Relaxed surfaces of MoSi2Re (P4mm)

Miller indices refer to the conventional cell with roughly a = 3.2 Å, c = 5.5 Å. A slab's termination, or an adsorbate's site, needn't be the most stable one. Unless it was free, the lattice is the bulk crystal's, which may come from another functional.

A (110) slab (7 Mo, 7 Re and 14 Si atoms), relaxed in r2SCAN:
28
Lattice="4.4244 0 0 0 5.5481 0 0 0 27.8532" pbc="T T F"
Si 0 2.743 7.144
Si 2.212 1.306 7.18
Mo 0 5.517 7.381
Re 2.212 3.917 7.461
Si 0 1.327 9.447
Mo 2.212 0.048 9.52
Si 2.212 2.641 9.485
Re 0 3.875 9.524
Mo 0 0.07 11.707
Si 2.212 1.299 11.722
Si 0 2.671 11.717
Re 2.212 3.855 11.706
Mo 2.212 0.069 13.927
Si 0 1.294 13.927
Si 2.212 2.679 13.927
Re 0 3.857 13.927
Mo 0 0.07 16.146
Si 2.212 1.299 16.131
Si 0 2.671 16.136
Re 2.212 3.855 16.147
Mo 2.212 0.048 18.333
Re 0 3.875 18.329
Si 0 1.327 18.406
Si 2.212 2.641 18.368
Re 2.212 3.917 20.392
Mo 0 5.517 20.472
Si 2.212 1.306 20.673
Si 0 2.743 20.709

A (001) slab (3 Mo, 3 Re and 6 Si atoms), relaxed in r2SCAN with the first 4 atoms held:
12
Lattice="3.1285 0 0 0 3.1285 0 0 0 29.8409" pbc="T T F"
Si 0 0 12.838
Re 1.564 1.564 14.017
Mo 0 0 15.78
Si 1.564 1.564 17.003
Si 0 0 7.378
Re 1.564 1.564 8.431
Mo 0 0 10.211
Si 1.564 1.564 11.448
Si 0 0 18.397
Re 1.564 1.564 19.571
Mo 0 0 21.36
Si 1.564 1.564 22.408

A (101) slab (6 Mo, 6 Re and 12 Si atoms), relaxed in r2SCAN with the first 10 atoms held:
24
Lattice="3.1285 0 0 0 6.3694 0 0 0 30.2477" pbc="T T F"
Si 0 5.63 12.057
Si 1.564 3.657 12.74
Mo 0 1.823 13.502
Re 1.564 5.888 13.999
Si 0 4.093 14.782
Si 1.564 2.12 15.465
Mo 0 0.286 16.227
Re 1.564 4.352 16.724
Si 0 2.557 17.507
Si 1.564 0.583 18.19
Si 1.564 0.454 7.357
Mo 0 4.874 8.101
Re 1.564 2.661 8.648
Si 0 0.844 9.273
Si 1.564 5.238 9.982
Mo 0 3.336 10.757
Re 1.564 1.061 11.29
Mo 0 5.105 18.939
Re 1.564 2.845 19.459
Si 0 0.992 20.235
Si 1.564 5.387 20.984
Mo 0 3.551 21.628
Re 1.564 1.318 22.058
Si 0 5.894 22.877

A (111) slab (14 Mo, 14 Re and 28 Si atoms), relaxed in r2SCAN with the first 22 atoms held:
56
Lattice="4.4244 0 0 0 11.9458 0 0 0 28.9641" pbc="T T F"
Si 2.212 0.031 11.912
Si 0 6.004 11.912
Re 0 1.125 12.349
Re 2.212 7.098 12.349
Mo 2.212 2.763 13.002
Mo 0 8.736 13.002
Si 0 3.899 13.455
Si 2.212 9.872 13.455
Si 2.212 5.184 13.967
Si 0 11.157 13.967
Re 2.212 0.306 14.403
Re 0 6.279 14.403
Mo 0 1.944 15.056
Mo 2.212 7.917 15.056
Si 2.212 3.08 15.509
Si 0 9.053 15.509
Si 0 4.365 16.022
Si 2.212 10.338 16.022
Re 2.212 5.46 16.458
Re 0 11.433 16.458
Mo 2.212 1.124 17.111
Mo 0 7.097 17.111
Si 0 0.479 7.488
Si 2.212 1.971 7.747
Si 0 8.078 7.73
Re 0 2.769 8.462
Re 2.212 8.816 8.475
Mo 0 10.385 8.931
Mo 2.212 4.284 8.997
Si 2.212 11.591 8.954
Si 0 5.527 9.213
Si 2.212 6.761 9.683
Si 0 0.822 9.904
Re 0 7.911 10.333
Re 2.212 1.958 10.355
Mo 2.212 9.505 10.94
Mo 0 3.551 10.979
Si 2.212 4.756 11.404
Si 0 10.69 11.392
Si 0 2.266 17.601
Si 2.212 8.243 17.599
Si 2.212 3.519 18.024
Si 0 9.491 18.029
Re 0 4.69 18.496
Re 2.212 10.644 18.473
Mo 2.212 6.282 19.137
Mo 0 0.303 19.166
Si 2.212 1.517 19.775
Si 0 7.453 19.849
Si 2.212 8.748 20.229
Si 0 2.726 20.318
Re 2.212 3.984 20.361
Re 0 9.918 20.39
Mo 0 5.2 20.969
Mo 2.212 11.307 21.067
Si 0 11.765 22.069
